Relaxed structures: I41/amd Sn(100) on Pnma Zr3N4(100)

4 cells of Sn(100) on 2 of Zr3N4(100), with [01-1] along [010]; the film is strained by +0.3% and −4.9% in the plane and +2.1% along its normal. The learned potential PET-MAD placed the film on the substrate, for up to three pairs of terminations. DFT then relaxed up to 6 Å on each side of the interface, with the rest of the substrate held and the rest of the film rigid, and the same atoms of each slab alone.

The interface (N80Sn32Zr60), relaxed in r2SCAN+rVV10:
172
Lattice="6.5588 0 0 0 10.8134 0 0 0 50.4" pbc="T T F"
N 0.824 2.45 7.614
N 4.103 2.45 7.614
Zr 2.46 3.729 7.881
Zr 5.739 3.729 7.881
N 0.824 5.266 8.588
N 4.104 5.266 8.588
Zr 2.45 0.949 8.822
Zr 5.729 0.949 8.822
N 0.811 10.53 8.835
N 4.09 10.53 8.835
Zr 2.459 6.614 9.462
Zr 5.739 6.614 9.462
N 2.463 2.999 9.859
N 5.742 2.999 9.859
N 0.821 7.79 10.041
N 4.1 7.79 10.041
Zr 0.823 4.029 10.681
Zr 4.102 4.029 10.681
Zr 0.815 9.835 10.783
Zr 4.094 9.835 10.783
N 2.453 0.337 10.911
N 5.733 0.337 10.911
N 2.46 5.618 11.297
N 5.739 5.618 11.297
Zr 0.818 7.105 12.241
Zr 4.098 7.105 12.241
N 2.459 8.489 12.274
N 5.739 8.489 12.274
N 0.822 3.067 12.521
N 4.101 3.067 12.521
Zr 2.461 1.533 12.617
Zr 5.74 1.533 12.617
N 0.82 0.197 13.44
N 4.099 0.197 13.44
Zr 2.46 4.395 13.794
Zr 5.739 4.395 13.794
N 0.82 5.709 13.836
N 4.099 5.709 13.836
Zr 2.46 9.468 14.166
Zr 5.739 9.468 14.166
N 2.46 2.443 14.791
N 5.739 2.443 14.791
N 0.82 8.371 14.89
N 4.099 8.371 14.89
Zr 0.82 1.345 15.515
Zr 4.099 1.345 15.515
N 2.46 5.105 15.845
N 5.739 5.105 15.845
Zr 0.82 6.418 15.887
Zr 4.099 6.418 15.887
N 2.46 10.616 16.241
N 5.739 10.616 16.241
Zr 0.82 9.216 17.101
Zr 4.099 9.216 17.101
N 2.46 7.728 17.153
N 5.739 7.728 17.153
N 0.82 2.321 17.41
N 4.099 2.321 17.41
Zr 2.46 3.809 17.463
Zr 5.739 3.809 17.463
N 0.82 5.21 18.322
N 4.099 5.21 18.322
Zr 2.46 1.012 18.676
Zr 5.739 1.012 18.676
N 0.82 10.511 18.718
N 4.099 10.511 18.718
Zr 2.46 6.752 19.048
Zr 5.739 6.752 19.048
N 2.46 2.964 19.673
N 5.739 2.964 19.673
N 0.82 7.849 19.773
N 4.099 7.849 19.773
Zr 0.82 4.061 20.397
Zr 4.099 4.061 20.397
N 2.46 0.302 20.728
N 5.739 0.302 20.728
Zr 0.82 9.802 20.77
Zr 4.099 9.802 20.77
N 2.46 5.604 21.123
N 5.739 5.604 21.123
Zr 0.82 7.004 21.983
Zr 4.099 7.004 21.983
N 2.46 8.492 22.035
N 5.739 8.492 22.035
Zr 2.46 1.597 22.345
Zr 5.739 1.597 22.345
N 0.82 3.086 22.292
N 4.099 3.086 22.292
N 0.82 0.197 23.204
N 4.099 0.197 23.204
Zr 2.46 4.395 23.558
Zr 5.739 4.395 23.558
N 0.82 5.709 23.6
N 4.099 5.709 23.6
Zr 2.46 9.468 23.931
Zr 5.739 9.468 23.931
N 2.46 2.443 24.555
N 5.739 2.443 24.555
N 0.82 8.371 24.655
N 4.099 8.371 24.655
Zr 0.82 1.345 25.279
Zr 4.099 1.345 25.279
N 2.46 5.105 25.61
N 5.739 5.105 25.61
Zr 0.82 6.418 25.652
Zr 4.099 6.418 25.652
N 2.46 10.616 26.006
N 5.739 10.616 26.006
N 2.458 7.736 26.897
N 5.739 7.735 26.896
Zr 0.819 9.236 26.855
Zr 4.099 9.236 26.853
N 0.82 2.304 27.176
N 4.099 2.304 27.176
Zr 2.46 3.746 27.19
Zr 5.738 3.745 27.189
N 0.82 5.175 28.1
N 4.098 5.177 28.102
N 0.819 10.498 28.517
N 4.099 10.496 28.517
Zr 2.46 1.008 28.554
Zr 5.738 1.009 28.556
Zr 2.459 6.739 28.785
Zr 5.737 6.738 28.786
N 2.46 2.984 29.408
N 5.737 2.986 29.406
N 0.819 7.815 29.538
N 4.098 7.811 29.54
Zr 0.819 4.133 30.028
Zr 4.099 4.131 30.034
Zr 0.818 9.735 30.525
Zr 4.101 9.73 30.525
N 2.46 0.317 30.604
N 5.738 0.323 30.606
N 2.454 5.608 30.735
N 5.74 5.605 30.728
Zr 0.82 6.895 31.644
Zr 4.098 6.892 31.654
N 2.458 8.475 31.707
N 5.736 8.479 31.702
Sn 2.477 1.062 32.599
Sn 5.727 1.084 32.6
Sn 4.049 3.64 33.34
Sn 0.854 3.587 33.351
Sn 2.436 9.159 33.806
Sn 5.748 9.154 33.805
Sn 5.745 6.104 34.2
Sn 2.462 6.181 34.305
Sn 0.717 2.54 36.238
Sn 4.182 2.708 36.274
Sn 5.675 10.609 36.839
Sn 2.509 0.053 36.852
Sn 2.352 5.094 36.95
Sn 5.794 5.438 36.935
Sn 3.958 7.955 36.942
Sn 0.908 8.095 36.961
Sn 5.816 0.075 39.859
Sn 3.991 2.549 39.854
Sn 0.897 2.778 39.859
Sn 5.631 5.252 39.854
Sn 2.537 5.482 39.859
Sn 0.712 7.955 39.854
Sn 4.176 8.185 39.859
Sn 2.352 10.659 39.854
Sn 2.526 0.07 42.831
Sn 0.717 2.561 42.834
Sn 4.165 2.773 42.831
Sn 2.357 5.264 42.834
Sn 5.805 5.477 42.831
Sn 3.997 7.968 42.834
Sn 0.886 8.18 42.831
Sn 5.637 10.671 42.834

The strained slab of I41/amd Sn(100) alone (Sn32), relaxed in r2SCAN+rVV10:
32
Lattice="6.5588 0 0 0 10.8134 0 0 0 22.4" pbc="T T F"
Sn 3.989 2.524 6.771
Sn 0.874 2.681 6.776
Sn 5.629 5.227 6.771
Sn 2.513 5.384 6.776
Sn 0.71 7.931 6.772
Sn 4.153 8.087 6.776
Sn 2.35 10.634 6.772
Sn 5.793 10.791 6.775
Sn 0.76 2.573 9.717
Sn 4.106 2.632 9.713
Sn 2.4 5.276 9.717
Sn 5.745 5.336 9.713
Sn 0.826 8.039 9.713
Sn 4.04 7.979 9.717
Sn 2.466 10.743 9.713
Sn 5.679 10.683 9.717
Sn 5.809 0.019 12.695
Sn 3.984 2.493 12.691
Sn 0.89 2.723 12.695
Sn 5.624 5.196 12.691
Sn 2.529 5.426 12.695
Sn 0.705 7.9 12.691
Sn 4.169 8.129 12.695
Sn 2.344 10.603 12.691
Sn 2.519 0.014 15.668
Sn 0.71 2.505 15.67
Sn 4.158 2.717 15.668
Sn 2.35 5.208 15.67
Sn 5.798 5.421 15.668
Sn 3.99 7.912 15.67
Sn 0.879 8.124 15.668
Sn 5.629 10.615 15.67

The interface (N80Sn32Zr60), relaxed in r2SCAN+rVV10:
172
Lattice="6.5588 0 0 0 10.8134 0 0 0 48" pbc="T T F"
N 2.455 2.874 6.757
N 5.735 2.874 6.757
Zr 0.815 4.011 7.05
Zr 4.094 4.011 7.05
N 2.459 0.193 7.179
N 5.738 0.193 7.179
N 2.459 5.668 7.689
N 5.738 5.668 7.689
Zr 0.818 9.987 7.761
Zr 4.097 9.987 7.761
Zr 0.816 6.855 8.488
Zr 4.096 6.855 8.488
N 2.461 8.454 8.529
N 5.741 8.454 8.529
Zr 2.457 1.744 8.597
Zr 5.736 1.744 8.597
N 0.817 3.204 8.945
N 4.097 3.204 8.945
N 0.817 0.17 9.627
N 4.097 0.17 9.627
Zr 2.459 4.372 10.148
Zr 5.738 4.372 10.148
N 0.819 5.771 10.16
N 4.099 5.771 10.16
Zr 2.46 9.453 10.517
Zr 5.74 9.453 10.517
N 2.458 2.429 11.091
N 5.737 2.429 11.091
N 0.821 8.397 11.235
N 4.1 8.397 11.235
Zr 0.82 1.345 11.812
Zr 4.099 1.345 11.812
N 2.46 5.105 12.142
N 5.739 5.105 12.142
Zr 0.82 6.418 12.184
Zr 4.099 6.418 12.184
N 2.46 10.616 12.538
N 5.739 10.616 12.538
N 2.46 7.728 13.45
N 5.739 7.728 13.45
Zr 0.82 9.216 13.397
Zr 4.099 9.216 13.397
N 0.82 2.321 13.707
N 4.099 2.321 13.707
Zr 2.46 3.809 13.759
Zr 5.739 3.809 13.759
N 0.82 5.21 14.619
N 4.099 5.21 14.619
Zr 2.46 1.012 14.973
Zr 5.739 1.012 14.973
N 0.82 10.511 15.014
N 4.099 10.511 15.014
Zr 2.46 6.752 15.345
Zr 5.739 6.752 15.345
N 2.46 2.964 15.97
N 5.739 2.964 15.97
N 0.82 7.849 16.069
N 4.099 7.849 16.069
Zr 0.82 4.061 16.694
Zr 4.099 4.061 16.694
N 2.46 0.302 17.024
N 5.739 0.302 17.024
Zr 0.82 9.802 17.066
Zr 4.099 9.802 17.066
N 2.46 5.604 17.42
N 5.739 5.604 17.42
Zr 0.82 7.004 18.28
Zr 4.099 7.004 18.28
N 2.46 8.492 18.332
N 5.739 8.492 18.332
Zr 2.46 1.597 18.641
Zr 5.739 1.597 18.641
N 0.82 3.086 18.589
N 4.099 3.086 18.589
N 0.82 0.197 19.501
N 4.099 0.197 19.501
Zr 2.46 4.395 19.855
Zr 5.739 4.395 19.855
N 0.82 5.709 19.897
N 4.099 5.709 19.897
Zr 2.46 9.468 20.227
Zr 5.739 9.468 20.227
N 2.46 2.443 20.852
N 5.739 2.443 20.852
N 0.82 8.371 20.951
N 4.099 8.371 20.951
Zr 0.82 1.345 21.576
Zr 4.099 1.345 21.576
N 2.46 5.105 21.907
N 5.739 5.105 21.907
Zr 0.82 6.418 21.948
Zr 4.099 6.418 21.948
N 2.46 10.616 22.302
N 5.739 10.616 22.302
N 2.46 7.728 23.214
N 5.739 7.728 23.214
Zr 0.82 9.216 23.162
Zr 4.099 9.216 23.162
N 0.82 2.321 23.471
N 4.099 2.321 23.471
Zr 2.46 3.809 23.524
Zr 5.739 3.809 23.524
N 0.82 5.21 24.383
N 4.099 5.21 24.383
Zr 2.46 1.012 24.737
Zr 5.739 1.012 24.737
N 0.82 10.511 24.779
N 4.099 10.511 24.779
Zr 2.459 6.786 25.131
Zr 5.739 6.788 25.13
N 2.459 2.995 25.732
N 5.739 2.996 25.73
N 0.82 7.836 25.846
N 4.098 7.836 25.845
Zr 0.819 4.062 26.44
Zr 4.1 4.062 26.441
N 2.459 0.343 26.725
N 5.739 0.345 26.725
Zr 0.82 9.796 26.809
Zr 4.099 9.796 26.809
N 2.459 5.564 27.377
N 5.739 5.562 27.38
N 2.459 8.572 27.993
N 5.737 8.565 27.988
Zr 0.821 7.099 28.307
Zr 4.097 7.099 28.307
Zr 2.459 1.483 28.368
Zr 5.738 1.48 28.367
N 0.817 3.06 28.39
N 4.101 3.06 28.391
N 0.816 0.174 29.049
N 4.101 0.174 29.048
Zr 2.459 4.466 29.287
Zr 5.739 4.476 29.296
N 0.825 5.586 29.863
N 4.094 5.587 29.861
Zr 2.459 9.508 29.857
Zr 5.737 9.501 29.851
N 0.82 8.257 30.172
N 4.096 8.257 30.177
Sn 2.458 2.458 31.895
Sn 5.745 2.846 32.054
Sn 0.936 5.284 32.183
Sn 3.988 5.281 32.178
Sn 0.844 8.111 32.356
Sn 4.071 8.114 32.362
Sn 0.694 0.181 32.545
Sn 4.237 0.187 32.541
Sn 2.507 2.884 34.957
Sn 5.695 2.755 35.094
Sn 0.768 5.416 35.337
Sn 4.177 5.535 35.329
Sn 5.799 8.272 35.338
Sn 4.006 0.038 35.374
Sn 0.914 0.181 35.379
Sn 2.406 8.092 35.352
Sn 4.202 0.197 38.305
Sn 2.377 2.671 38.301
Sn 5.841 2.901 38.305
Sn 4.016 5.374 38.301
Sn 0.922 5.604 38.305
Sn 5.656 8.078 38.301
Sn 2.562 8.307 38.305
Sn 0.737 10.781 38.301
Sn 0.911 0.192 41.278
Sn 5.662 2.683 41.28
Sn 2.551 2.895 41.278
Sn 0.743 5.386 41.28
Sn 4.191 5.599 41.278
Sn 2.382 8.09 41.28
Sn 5.83 8.302 41.278
Sn 4.022 10.793 41.28

The interface (N80Sn32Zr60), relaxed in r2SCAN+rVV10:
172
Lattice="6.5588 0 0 0 10.8134 0 0 0 50.4" pbc="T T F"
N 2.456 7.894 7.5
N 5.735 7.894 7.5
Zr 0.817 8.92 7.971
Zr 4.096 8.92 7.971
N 0.836 0.218 8.352
N 4.116 0.218 8.352
N 0.819 5.283 8.927
N 4.099 5.283 8.927
Zr 2.474 1.109 9.172
Zr 5.753 1.109 9.172
Zr 2.458 6.509 9.174
Zr 5.738 6.509 9.174
N 0.817 8.097 9.911
N 4.097 8.097 9.911
N 2.455 2.812 10.26
N 5.734 2.812 10.26
Zr 0.815 4.086 10.603
Zr 4.094 4.086 10.603
N 2.468 0.166 10.977
N 5.747 0.166 10.977
Zr 0.829 9.7 11.265
Zr 4.108 9.7 11.265
N 2.457 5.658 11.407
N 5.736 5.658 11.407
Zr 0.816 6.895 12.242
Zr 4.095 6.895 12.242
N 2.458 8.456 12.352
N 5.737 8.456 12.352
Zr 2.46 1.676 12.585
Zr 5.74 1.676 12.585
N 0.819 3.135 12.649
N 4.098 3.135 12.649
N 0.82 0.197 13.501
N 4.099 0.197 13.501
Zr 2.46 4.395 13.855
Zr 5.739 4.395 13.855
N 0.82 5.709 13.897
N 4.099 5.709 13.897
Zr 2.46 9.468 14.227
Zr 5.739 9.468 14.227
N 2.46 2.443 14.852
N 5.739 2.443 14.852
N 0.82 8.371 14.951
N 4.099 8.371 14.951
Zr 0.82 1.345 15.576
Zr 4.099 1.345 15.576
N 2.46 5.105 15.906
N 5.739 5.105 15.906
Zr 0.82 6.418 15.948
Zr 4.099 6.418 15.948
N 2.46 10.616 16.302
N 5.739 10.616 16.302
N 2.46 7.728 17.214
N 5.739 7.728 17.214
Zr 0.82 9.216 17.162
Zr 4.099 9.216 17.162
N 0.82 2.321 17.471
N 4.099 2.321 17.471
Zr 2.46 3.809 17.523
Zr 5.739 3.809 17.523
N 0.82 5.21 18.383
N 4.099 5.21 18.383
Zr 2.46 1.012 18.737
Zr 5.739 1.012 18.737
N 0.82 10.511 18.779
N 4.099 10.511 18.779
Zr 2.46 6.752 19.109
Zr 5.739 6.752 19.109
N 2.46 2.964 19.734
N 5.739 2.964 19.734
N 0.82 7.849 19.833
N 4.099 7.849 19.833
Zr 0.82 4.061 20.458
Zr 4.099 4.061 20.458
N 2.46 0.302 20.789
N 5.739 0.302 20.789
Zr 0.82 9.802 20.831
Zr 4.099 9.802 20.831
N 2.46 5.604 21.184
N 5.739 5.604 21.184
Zr 0.82 7.004 22.044
Zr 4.099 7.004 22.044
N 2.46 8.492 22.096
N 5.739 8.492 22.096
Zr 2.46 1.597 22.406
Zr 5.739 1.597 22.406
N 0.82 3.086 22.353
N 4.099 3.086 22.353
N 0.82 0.197 23.265
N 4.099 0.197 23.265
Zr 2.46 4.395 23.619
Zr 5.739 4.395 23.619
N 0.82 5.709 23.661
N 4.099 5.709 23.661
Zr 2.46 9.468 23.992
Zr 5.739 9.468 23.992
N 2.46 2.443 24.616
N 5.739 2.443 24.616
N 0.82 8.371 24.716
N 4.099 8.371 24.716
Zr 0.82 1.345 25.34
Zr 4.099 1.345 25.34
N 2.46 5.105 25.671
N 5.739 5.105 25.671
Zr 0.82 6.418 25.713
Zr 4.099 6.418 25.713
N 2.46 10.616 26.067
N 5.739 10.616 26.067
N 2.456 7.692 26.902
N 5.742 7.692 26.91
Zr 0.815 9.179 26.953
Zr 4.105 9.173 26.954
N 0.815 2.371 27.246
N 4.103 2.373 27.245
Zr 2.459 3.875 27.294
Zr 5.737 3.87 27.289
N 0.837 5.215 28.137
N 4.077 5.22 28.135
Zr 2.463 1.066 28.436
Zr 5.744 1.082 28.458
N 0.825 10.618 28.491
N 4.103 10.619 28.481
Zr 2.455 6.841 28.87
Zr 5.742 6.836 28.932
N 0.835 8.058 29.313
N 4.083 8.053 29.29
N 2.461 2.826 29.666
N 5.732 2.889 29.659
Zr 0.773 4.356 30.241
Zr 4.145 4.375 30.242
Zr 0.799 9.776 30.414
Zr 4.131 9.767 30.389
N 5.74 0.234 30.56
N 5.744 5.592 30.618
N 2.474 0.099 30.661
N 2.446 5.638 30.727
Zr 2.479 1.98 31.612
Zr 5.735 1.996 31.652
N 4.094 3.179 32.043
N 0.836 3.132 32.053
Sn 2.312 6.115 32.761
Sn 5.72 8.542 32.944
Sn 0.847 0.069 33.945
Sn 2.905 8.662 34.015
Sn 4.308 0.452 34.063
Sn 3.996 4.04 34.081
Sn 0.865 3.196 34.295
Sn 6.282 6.046 34.27
Sn 0.972 0.059 36.925
Sn 2.769 8.228 36.949
Sn 4.181 0.392 36.976
Sn 0.932 5.79 37.014
Sn 5.97 2.873 37.132
Sn 4.278 5.499 37.058
Sn 2.502 2.975 37.173
Sn 5.807 8.386 37.171
Sn 4.126 0.141 40.057
Sn 1.031 0.371 40.062
Sn 5.765 2.845 40.057
Sn 2.671 3.074 40.062
Sn 0.846 5.548 40.057
Sn 4.311 5.778 40.062
Sn 2.486 8.251 40.057
Sn 5.95 8.481 40.062
Sn 0.852 0.153 43.037
Sn 4.3 0.366 43.034
Sn 2.491 2.857 43.037
Sn 5.94 3.069 43.034
Sn 4.131 5.56 43.037
Sn 1.02 5.772 43.034
Sn 5.771 8.263 43.037
Sn 2.66 8.476 43.034
